Relaxed crystal structures

HfTi5O6 (P-62m), relaxed in r2SCAN:
{"group": "P-62m", "cell": {"a": 5.018, "c": 5.824}, "sites": [["Hf", "1a", 0, 0, 0], ["Ti", "1b", 0, 0, 0.5], ["Ti", "4h", "1/3", "2/3", 0.2539], ["O", "3f", 0.4093, 0, 0], ["O", "3g", 0.3951, 0, 0.5]]}

HfTi3Ir4Sn4 (P-43m), relaxed in r2SCAN:
{"group": "P-43m", "cell": {"a": 6.213}, "sites": [["Hf", "1a", 0, 0, 0], ["Ti", "3c", 0, 0.5, 0.5], ["Ir", "4e", 0.2532, 0.2532, 0.2532], ["Sn", "1b", 0.5, 0.5, 0.5], ["Sn", "3d", 0.5, 0, 0]]}

HfTi3Ir4SnSb3 (P-43m), relaxed in r2SCAN:
{"group": "P-43m", "cell": {"a": 6.188}, "sites": [["Hf", "1a", 0, 0, 0], ["Ti", "3c", 0, 0.5, 0.5], ["Ir", "4e", 0.2513, 0.2513, 0.2513], ["Sn", "1b", 0.5, 0.5, 0.5], ["Sb", "3d", 0.5, 0, 0]]}

HfTi3Ir4GeSb3 (P-43m), relaxed in r2SCAN:
{"group": "P-43m", "cell": {"a": 6.129}, "sites": [["Hf", "1a", 0, 0, 0], ["Ti", "3c", 0, 0.5, 0.5], ["Ir", "4e", 0.2566, 0.2566, 0.2566], ["Ge", "1b", 0.5, 0.5, 0.5], ["Sb", "3d", 0.5, 0, 0]]}

HfTi3OsIr3Sb4 (R3m), relaxed in r2SCAN:
{"group": "R3m", "cell": {"a": 8.74, "c": 10.735}, "sites": [["Hf", "3a", 0, 0, 0], ["Ti", "9b", 0.1661, 0.8339, 0.3333], ["Os", "3a", 0, 0, 0.2543], ["Ir", "9b", 0.1647, 0.8353, 0.5828], ["Sb", "3a", 0, 0, 0.4988], ["Sb", "9b", 0.8345, 0.1655, 0.1669]]}

HfTi3Ir4GeSb3 (P-42m), relaxed in r2SCAN:
{"group": "P-42m", "cell": {"a": 6.144, "c": 6.115}, "sites": [["Hf", "1a", 0, 0, 0], ["Ti", "1d", 0.5, 0.5, 0], ["Ti", "2f", 0.5, 0, 0.5], ["Ir", "4n", 0.2505, 0.2505, 0.2563], ["Ge", "1c", 0, 0, 0.5], ["Sb", "1b", 0.5, 0.5, 0.5], ["Sb", "2e", 0.5, 0, 0]]}

HfTi3Ir4GeSb3 (R3m), relaxed in r2SCAN:
{"group": "R3m", "cell": {"a": 4.331, "c": 42.608}, "sites": [["Hf", "3a", 0, 0, 0], ["Ti", "3a", 0, 0, 0.2476], ["Ti", "3a", 0, 0, 0.4958], ["Ti", "3a", 0, 0, 0.7519], ["Ir", "3a", 0, 0, 0.0648], ["Ir", "3a", 0, 0, 0.3107], ["Ir", "3a", 0, 0, 0.5603], ["Ir", "3a", 0, 0, 0.8105], ["Ge", "3a", 0, 0, 0.1243], ["Sb", "3a", 0, 0, 0.376], ["Sb", "3a", 0, 0, 0.6221], ["Sb", "3a", 0, 0, 0.8725]]}

HfTi3RhIr3GeSb3 (R3m), relaxed in r2SCAN:
{"group": "R3m", "cell": {"a": 4.33, "c": 42.475}, "sites": [["Hf", "3a", 0, 0, 0], ["Ti", "3a", 0, 0, 0.2473], ["Ti", "3a", 0, 0, 0.4956], ["Ti", "3a", 0, 0, 0.7521], ["Ir", "3a", 0, 0, 0.0651], ["Ir", "3a", 0, 0, 0.3107], ["Ir", "3a", 0, 0, 0.5599], ["Rh", "3a", 0, 0, 0.8105], ["Ge", "3a", 0, 0, 0.1247], ["Sb", "3a", 0, 0, 0.3762], ["Sb", "3a", 0, 0, 0.622], ["Sb", "3a", 0, 0, 0.8721]]}

HfTi3Ir4GeSb3 (P-4m2), relaxed in r2SCAN:
{"group": "P-4m2", "cell": {"a": 4.343, "c": 12.224}, "sites": [["Hf", "1a", 0, 0, 0], ["Sb", "1b", 0.5, 0.5, 0], ["Ti", "2f", 0.5, 0.5, 0.2601], ["Sb", "2e", 0, 0, 0.2567], ["Ti", "1d", 0, 0, 0.5], ["Ge", "1c", 0.5, 0.5, 0.5], ["Ir", "2g", 0, 0.5, 0.1315], ["Ir", "2g", 0, 0.5, 0.6177]]}
